Relaxed surfaces of BiInTe (Pnma)

Miller indices refer to the conventional cell with roughly a = 17.3 Å, b = 4.4 Å, c = 5.7 Å. A slab's termination, or an adsorbate's site, needn't be the most stable one. Unless it was free, the lattice is the bulk crystal's, which may come from another functional.

A (001) slab (12 Bi, 12 In and 12 Te atoms), relaxed in r2SCAN+rVV10 with the first 16 atoms held:
36
Lattice="4.4143 0 0 0 17.417 0 0 0 33.1017" pbc="T T F"
In 1.104 5.75 13.234
Bi 3.311 9.27 13.399
Bi 3.311 0.561 14.31
In 1.104 14.458 14.475
Te 3.311 5.68 15.086
Te 1.104 11.737 15.319
In 3.311 2.959 15.93
Bi 1.104 16.856 16.095
Bi 1.104 8.147 17.006
In 3.311 11.667 17.171
Te 1.104 3.028 17.783
Te 3.311 14.389 18.015
In 1.104 5.75 18.627
Bi 3.311 9.27 18.792
Bi 3.311 0.561 19.703
In 1.104 14.458 19.868
Te 3.311 14.53 7.137
Bi 3.311 0.016 8.698
In 1.104 14.236 8.857
Te 1.104 11.579 9.852
Bi 1.104 16.561 10.642
In 3.311 2.226 10.712
Bi 1.104 8.145 11.62
In 3.311 11.627 11.678
Te 1.104 3.041 12.421
Te 3.311 14.343 12.614
Te 3.311 5.635 20.488
Te 1.104 11.75 20.681
In 3.311 2.919 21.423
Bi 1.104 16.853 21.481
In 3.311 10.935 22.389
Bi 1.104 7.852 22.46
Te 1.104 2.87 23.249
In 1.104 5.528 24.245
Bi 3.311 8.725 24.403
Te 3.311 5.822 25.965
